Relaxed surfaces of NF3 (I-43m)

Miller indices refer to the conventional cell with roughly a = 7.7 Å. A slab's termination, or an adsorbate's site, needn't be the most stable one. Unless it was free, the lattice is the bulk crystal's, which may come from another functional.

A (100) slab (36 F and 12 N atoms), relaxed in r2SCAN+rVV10:
48
Lattice="7.6194 0 0 0 7.6194 0 0 0 22.4046" pbc="T T F"
F 2.455 0.942 6.391
F 0.942 2.455 6.391
F 6.678 5.165 6.391
F 5.165 6.678 6.391
F 4.833 2.787 6.738
F 2.787 4.833 6.738
N 1.828 1.828 7.245
N 5.791 5.791 7.245
N 5.662 1.957 7.468
N 1.957 5.662 7.468
F 0.986 0.986 7.948
F 6.633 6.633 7.948
F 4.761 1.345 8.319
F 6.275 2.858 8.319
F 1.345 4.761 8.319
F 2.858 6.275 8.319
F 2.836 1.323 10.27
F 1.323 2.836 10.27
F 6.296 4.783 10.27
F 4.783 6.296 10.27
F 6.637 0.983 10.612
F 0.983 6.637 10.612
N 1.969 1.969 11.131
N 5.651 5.651 11.131
N 5.778 1.841 11.274
N 1.841 5.778 11.274
F 2.827 2.827 11.793
F 4.792 4.792 11.793
F 5.133 0.974 12.135
F 6.646 2.487 12.135
F 0.974 5.133 12.135
F 2.487 6.646 12.135
F 2.465 0.952 14.086
F 0.952 2.465 14.086
F 6.668 5.154 14.086
F 5.154 6.668 14.086
F 4.796 2.823 14.456
F 2.823 4.796 14.456
N 1.853 1.853 14.937
N 5.767 5.767 14.937
N 5.638 1.982 15.159
N 1.982 5.638 15.159
F 1.023 1.023 15.666
F 6.596 6.596 15.666
F 4.751 1.355 16.014
F 6.264 2.868 16.014
F 1.355 4.751 16.014
F 2.868 6.264 16.014

A (100) slab (36 F and 12 N atoms), relaxed in r2SCAN+rVV10 with the first 32 atoms held:
48
Lattice="7.6194 0 0 0 7.6194 0 0 0 25.5105" pbc="T T F"
F 2.486 0.972 9.918
F 0.972 2.486 9.918
F 6.647 5.134 9.918
F 5.134 6.647 9.918
F 4.782 2.837 10.27
F 2.837 4.782 10.27
N 1.834 1.834 10.78
N 5.785 5.785 10.78
N 5.644 1.975 10.921
N 1.975 5.644 10.921
F 0.972 0.972 11.431
F 6.647 6.647 11.431
F 4.782 1.324 11.783
F 6.295 2.837 11.783
F 1.324 4.782 11.783
F 2.837 6.295 11.783
F 2.837 1.324 13.727
F 1.324 2.837 13.727
F 6.295 4.782 13.727
F 4.782 6.295 13.727
F 6.647 0.972 14.079
F 0.972 6.647 14.079
N 1.975 1.975 14.59
N 5.644 5.644 14.59
N 5.785 1.834 14.731
N 1.834 5.785 14.731
F 2.837 2.837 15.241
F 4.782 4.782 15.241
F 5.134 0.972 15.593
F 6.647 2.486 15.593
F 0.972 5.134 15.593
F 2.486 6.647 15.593
N 5.865 1.755 7.191
N 1.755 5.865 7.191
F 4.583 1.519 7.652
F 6.1 3.036 7.652
F 1.519 4.583 7.652
F 3.036 6.1 7.652
F 6.618 1.001 8.066
F 1.001 6.618 8.066
F 1.001 1.001 17.444
F 6.618 6.618 17.444
F 3.036 1.519 17.858
F 1.519 3.036 17.858
F 6.1 4.583 17.858
F 4.583 6.1 17.858
N 1.755 1.755 18.32
N 5.865 5.865 18.32

A (211) slab (48 F and 16 N atoms), relaxed in r2SCAN+rVV10 with the first 25 atoms held:
64
Lattice="6.5986 0 0 0 10.7754 0 0 0 25.5169" pbc="T T F"
F 5.164 4.318 10.695
F 5.164 6.458 10.695
F 4.757 1.07 10.982
F 4.757 9.705 10.982
F 0.312 5.388 11.313
F 0.764 2.445 11.424
F 0.764 8.33 11.424
N 5.539 5.388 11.485
N 5.377 0 11.6
F 2.964 4.013 12.681
F 2.964 6.763 12.681
F 4.757 0 12.836
N 3.34 2.793 13.213
N 3.34 7.982 13.213
F 4.711 2.943 13.299
F 4.711 7.833 13.299
F 0.764 1.07 13.806
F 0.764 9.705 13.806
F 0.358 4.318 14.093
F 0.358 6.458 14.093
F 2.512 0 14.423
F 2.964 2.943 14.535
F 2.964 7.833 14.535
N 1.14 0 14.596
N 0.978 5.388 14.711
F 5.679 4.067 6.772
F 5.679 6.708 6.772
F 6.589 2.145 6.995
N 5.351 2.753 7.034
N 5.351 8.022 7.034
F 6.589 8.63 6.995
F 2.78 1.069 7.468
F 2.78 9.707 7.468
F 2.566 4.317 7.7
F 2.566 6.459 7.7
F 4.581 0 7.92
N 3.227 0 8.218
F 5.103 2.798 8.395
N 3.147 5.388 8.355
F 5.103 7.977 8.395
F 0.8 1.315 9.614
F 2.458 5.388 9.551
F 0.8 9.461 9.614
N 1.122 2.567 10.094
N 1.122 8.209 10.094
F 2.501 2.487 10.169
F 2.501 8.288 10.169
F 5.194 1.393 15.78
F 5.194 9.383 15.78
F 0.353 5.388 15.943
N 5.552 2.605 16.337
N 5.552 8.17 16.337
F 0.327 2.479 16.414
F 0.327 8.297 16.414
F 2.817 4.316 17.088
F 2.817 6.46 17.088
F 2.518 1.071 17.276
F 2.518 9.705 17.276
F 4.639 5.388 17.417
N 3.287 0 17.694
F 5.186 2.421 17.658
F 5.186 8.354 17.658
N 3.314 5.388 17.805
F 3.046 0 19.052

A (310) slab (60 F and 20 N atoms), relaxed in r2SCAN+rVV10 with the first 32 atoms held:
80
Lattice="7.6194 0 0 -3.8097 12.0473 0 0 0 26.0106" pbc="T T F"
F 4.782 0.701 10.784
F -0.972 4.683 10.887
F 0.972 0.256 11.006
N 1.975 3.57 11.053
N 5.785 3.659 11.232
F 4.782 6.972 11.279
F 2.837 2.546 11.399
F 0.972 6.527 11.501
F 6.647 2.768 11.844
F -1.324 8.408 11.757
F 5.134 4.204 12.322
N -1.975 7.317 12.303
N 1.834 7.139 12.392
F 1.324 10.253 12.372
F 2.486 6.049 12.937
F 2.837 11.688 12.851
F 4.782 7.929 13.193
F -0.972 11.911 13.296
F 0.972 7.484 13.416
N 1.975 10.798 13.463
N -1.834 10.887 13.641
F 0.972 2.153 13.688
F 2.837 9.774 13.808
F 4.782 1.708 13.911
F 2.486 3.589 14.167
F -0.972 9.997 14.253
N 1.834 2.499 14.712
F -2.486 11.432 14.732
N 5.644 2.32 14.801
F 5.134 5.434 14.782
F 6.295 1.23 15.347
F -0.972 6.869 15.26
F 4.605 4.913 6.646
F 1.725 6.034 6.79
F 0.875 4.091 7.083
F -2.349 8.03 7.331
N 1.671 5.02 7.724
N 5.502 4.982 7.694
F -0.885 9.489 7.887
F 5.624 3.653 8.046
F 2.832 9.538 8.384
N -1.794 8.615 8.454
F 0.789 5.546 8.652
F 4.701 5.464 8.713
N 1.98 8.52 8.763
F 0.945 11.844 8.843
F -0.963 7.61 8.908
F -2.741 11.526 9.015
F 6.264 1.231 9.331
F 2.869 7.592 9.276
N 5.632 0.122 9.859
F 1.342 3.028 9.946
F 1.425 9.039 9.917
N -1.921 12.014 10.014
F 2.841 4.467 10.463
F -1.35 10.852 10.499
F 0.972 3.11 15.601
F 2.83 7.101 15.741
F 4.787 2.669 15.827
N -1.879 6.026 15.874
N 1.975 6.08 16.116
F 0.963 9.536 16.195
F -1.055 5.009 16.318
F -2.728 8.936 16.455
F 2.626 10.818 16.605
F 3.388 0.314 16.657
F 2.845 5.201 16.732
N 1.945 9.745 17.145
F 1.324 0.425 17.227
F 1.335 6.642 17.204
N -1.902 9.491 17.412
N 2.597 0.622 17.742
F 2.667 2 17.763
F -1.224 8.379 17.873
F -0.675 2.624 18.057
F 1.227 10.356 18.158
N 6.502 1.358 18.389
F -2.789 9.722 18.446
F 5.249 1.627 18.904
F 7.225 1.103 19.538

A (110) slab (24 F and 8 N atoms), relaxed in r2SCAN+rVV10 with the first 13 atoms held:
32
Lattice="6.5986 0 0 -2.1995 6.2212 0 0 0 23.3905" pbc="T T F"
N 5.377 3.111 10.473
F 4.757 4.346 10.473
F 2.512 5.934 10.473
N 1.14 6.106 10.473
F 4.757 2.493 11.543
F 0.764 5.316 11.543
F 0.764 1.081 11.848
F 2.512 1.699 12.918
F 0.764 2.935 12.918
N 1.14 1.613 13.067
N 3.34 4.723 13.266
F 4.711 4.81 13.415
F 2.964 6.045 13.415
F 2.993 4.232 6.394
F 4.733 4.837 7.48
F 2.982 6.075 7.48
N 3.36 4.751 7.618
N 1.122 1.587 7.833
F 2.497 1.676 7.934
F 0.748 2.913 7.934
F 0.784 1.109 9.085
F 4.756 2.493 9.403
F 0.766 5.315 9.403
F 2.964 4.192 14.487
F 5.139 2.205 14.784
F 0.366 5.58 14.784
N 3.229 0.014 15.806
N -1.064 3.049 15.806
F 2.515 1.193 15.885
F 0.286 2.769 15.885
F 5.05 2.387 16.917
F 0.567 5.557 16.917

A (411) slab (72 F and 24 N atoms), relaxed in r2SCAN+rVV10 with the first 43 atoms held:
96
Lattice="10.7754 0 0 -5.3877 11.429 0 0 0 24.3321" pbc="T T F"
F -2.445 8.952 10.039
F 2.445 8.952 10.039
F 1.375 2.098 10.052
F 9.4 2.098 10.052
F 4.318 4.521 10.535
F 6.458 4.521 10.535
F 5.388 0.415 10.689
N 2.594 1.881 10.666
N 8.181 1.881 10.666
F -1.07 4.99 10.701
F 1.07 4.99 10.701
F 2.445 0.585 11.122
F 8.33 0.585 11.122
N 5.388 4.374 11.398
N 0 4.562 11.464
F 5.388 3.008 11.605
F 2.445 2.603 11.835
F 8.33 2.603 11.835
F 4.013 7.178 11.848
F 6.763 7.178 11.848
F -1.07 9.6 12.331
F 1.07 9.6 12.331
F 0 5.495 12.484
N -2.793 6.961 12.462
N 2.793 6.961 12.462
F -4.318 10.07 12.497
F 4.318 10.07 12.497
F 2.943 5.665 12.918
F 7.833 5.665 12.918
N 0 9.454 13.194
N 5.388 9.642 13.26
F 0 8.087 13.401
F 4.013 0.829 13.644
F 6.763 0.829 13.644
F -2.943 7.682 13.631
F 2.943 7.682 13.631
F -1.07 3.251 14.127
F 1.07 3.251 14.127
N 2.793 0.611 14.258
N 7.982 0.611 14.258
F 4.318 3.72 14.293
F 6.458 3.72 14.293
F 5.388 10.574 14.28
F 4.054 2.859 6.661
F 6.722 2.859 6.661
F -1.069 5.761 6.919
F 1.069 5.761 6.919
N 2.753 3.176 6.998
N 8.022 3.176 6.998
F 4.317 6.062 7.009
F 6.458 6.062 7.009
F 2.243 1.936 7.328
F 8.532 1.936 7.328
N 0 5.577 7.772
N 5.388 5.701 7.806
F 0 4.197 7.921
F 2.925 3.75 8.245
F 7.851 3.75 8.245
F -1.438 8.476 8.212
F 1.438 8.476 8.212
F -4.318 10.89 8.646
F 4.318 10.89 8.646
F 5.388 6.714 8.744
F 4.318 0.07 8.864
F 6.457 0.07 8.864
N -2.628 8.236 8.871
N 2.628 8.236 8.871
F -2.444 6.939 9.312
F 2.444 6.939 9.312
N 5.388 10.747 9.509
N 0 11.007 9.587
F 5.388 9.382 9.727
F -2.455 10.738 14.696
F 2.455 10.738 14.696
F 5.388 6.745 14.825
N 0 3.16 14.997
N 5.388 3.213 15.005
F 0 1.812 15.295
F 2.95 1.315 15.437
F 7.825 1.315 15.437
F -1.433 5.858 15.479
F 1.433 5.858 15.479
F 4.318 8.173 16.012
F 6.458 8.173 16.012
F 5.388 4.027 16.123
N 5.388 7.299 16.086
F -1.071 8.816 16.145
F 1.071 8.816 16.145
N -2.597 5.604 16.178
N 2.597 5.604 16.178
F 2.407 4.293 16.569
F 8.368 4.293 16.569
N 0 8.22 16.785
F -2.366 6.28 17.36
F 2.366 6.28 17.36
F 0 8.878 17.997

A (321) slab (72 F and 24 N atoms), relaxed in r2SCAN+rVV10 with the first 36 atoms held:
96
Lattice="6.5986 0 0 -2.1995 16.4597 0 0 0 26.2363" pbc="T T F"
F 2.558 4.695 10.937
F -1.435 13.142 11.125
N 3.177 3.527 11.342
F 2.964 7.938 11.269
N -1.059 11.844 11.417
F 0.312 11.974 11.53
F 5.164 5.961 11.631
F -1.435 15.842 11.645
F 2.964 10.04 11.673
F 4.711 8.872 12.078
N 3.34 8.839 12.247
N 1.14 0.479 12.397
F 2.512 0.316 12.454
F 2.558 3.294 12.555
F 2.558 13.174 12.569
F -1.435 11.741 12.743
F 2.558 15.276 12.974
F 0.764 7.263 13.162
F 5.164 2.059 13.305
N 3.177 14.108 13.378
N 1.14 5.965 13.453
F 2.512 6.096 13.566
F 0.764 0.083 13.667
F 5.164 4.161 13.71
F 0.764 9.964 13.681
F 0.312 2.994 14.114
N 5.539 2.961 14.283
N 1.14 11.06 14.434
F 2.512 10.898 14.49
F 4.757 7.296 14.605
F 2.558 13.875 14.591
F 0.764 5.862 14.779
F 4.757 9.397 15.01
F 2.964 1.385 15.198
F -1.435 12.641 15.341
N 5.377 8.23 15.414
F -1.077 14.413 6.673
F 4.284 16.153 6.827
F 0.86 3.301 7.1
F 4.708 7.391 7.326
N -1.229 15.553 7.436
F 0.854 5.394 7.55
F 2.874 11.288 7.476
F 2.601 4.218 7.943
N 3.625 8.048 7.876
N 1.228 4.182 8.098
F 4.711 11.984 8.325
N 3.363 12.278 8.308
F 0.542 8.441 8.458
F -1.805 15.041 8.585
F 3.092 7.064 8.687
F 4.236 8.875 8.797
F 5.069 2.416 8.893
F 0.345 10.532 8.866
F 0.806 13.869 9.156
N 1.021 9.414 9.312
N 5.538 1.203 9.353
F 0.305 1.428 9.387
F 5.229 5.151 9.65
F 2.966 11.819 9.551
F 0.811 15.954 9.646
F 2.524 14.749 10.081
N 1.148 14.727 10.187
N 5.559 6.296 10.348
F 0.333 6.174 10.442
F 2.556 2.594 10.533
F 0.336 9.125 10.478
F 5.216 1.268 10.694
N 3.351 0.101 15.53
F 4.723 0.243 15.62
F 3 4.111 15.745
F 0.763 10.666 15.704
F -1.356 14.753 15.664
F 1.957 8.042 16.14
N -1.136 13.562 16.326
F 0.245 13.509 16.35
F 4.758 5.045 16.535
N 3.383 5.179 16.535
F 4.769 7.999 16.63
F 0.329 1.401 16.701
F 2.991 0.043 16.862
F 0.325 3.487 17.187
F 2.981 11.927 17.259
N 1.086 2.348 17.37
F 0.732 6.789 17.375
N 1.351 8.026 17.378
N 3.385 10.658 17.622
F 2.826 14.619 17.606
F 4.757 10.815 17.7
F 3.061 4.719 17.797
F 2.426 7.788 18.215
N 3.806 15.259 18.344
F 0.814 2.039 18.686
F 3.034 10.628 18.955
F 3.077 16.243 18.976
F 4.011 14.358 19.369

A (111) slab (60 F and 20 N atoms), relaxed in r2SCAN+rVV10 with the first 32 atoms held:
80
Lattice="10.7754 0 0 5.3877 9.3318 0 0 0 23.8718" pbc="T T F"
F 10.775 2.823 10.813
F 7.833 7.92 10.813
F 13.718 7.92 10.813
F 9.705 5.603 10.859
F 11.845 5.603 10.859
F 10.775 7.457 10.859
F 4.013 1.081 11.265
F 6.763 1.081 11.265
F 2.943 2.935 11.265
F 7.833 2.935 11.265
F 4.318 5.316 11.265
F 6.458 5.316 11.265
N 10.775 6.221 11.479
N 2.793 1.613 11.641
N 7.982 1.613 11.641
N 5.388 6.106 11.641
F 2.943 1.699 13.013
F 7.833 1.699 13.013
F 5.388 5.934 13.013
F 10.775 1.236 13.059
F 6.458 8.714 13.059
F 15.093 8.714 13.059
F 9.4 4.192 13.465
F 12.15 4.192 13.465
F 8.33 6.045 13.465
F 13.22 6.045 13.465
F 9.705 8.427 13.465
F 11.845 8.427 13.465
N 0 0 13.678
N 8.181 4.723 13.841
N 13.37 4.723 13.841
N 10.775 9.217 13.841
F 10.775 1.236 6.397
F 6.458 8.714 6.397
F 15.092 8.714 6.397
F 9.341 4.158 6.794
F 12.21 4.158 6.794
F 8.271 6.011 6.794
F 13.28 6.011 6.794
F 9.705 8.495 6.794
F 11.845 8.495 6.794
N 0 0 7.015
N 8.144 4.702 7.215
N 13.406 4.702 7.215
N 10.775 9.259 7.215
F 4.317 2.492 8.614
F 6.459 2.492 8.614
F 5.388 4.347 8.614
F 8.361 4.827 8.576
F 13.19 4.827 8.576
F 10.775 9.009 8.576
F 9.706 2.208 9.065
F 11.845 2.208 9.065
F 6.765 7.302 9.065
F 14.786 7.302 9.065
F 7.834 9.154 9.065
F 13.717 9.154 9.065
N 5.388 3.111 9.232
N 10.775 2.997 9.442
N 7.983 7.833 9.442
N 13.568 7.833 9.442
F 8.333 4.811 15.213
F 13.217 4.811 15.213
F 10.775 9.041 15.213
F 4.317 2.492 15.362
F 6.458 2.492 15.362
F 5.388 4.347 15.362
F 9.705 2.193 15.75
F 11.846 2.193 15.75
F 6.751 7.308 15.75
F 14.8 7.308 15.75
F 7.822 9.163 15.75
F 13.729 9.163 15.75
N 10.775 3.053 15.911
N 8.031 7.805 15.911
N 13.519 7.805 15.911
N 5.388 3.111 15.979
F 10.775 3.244 17.277
F 8.197 7.71 17.277
F 13.354 7.71 17.277
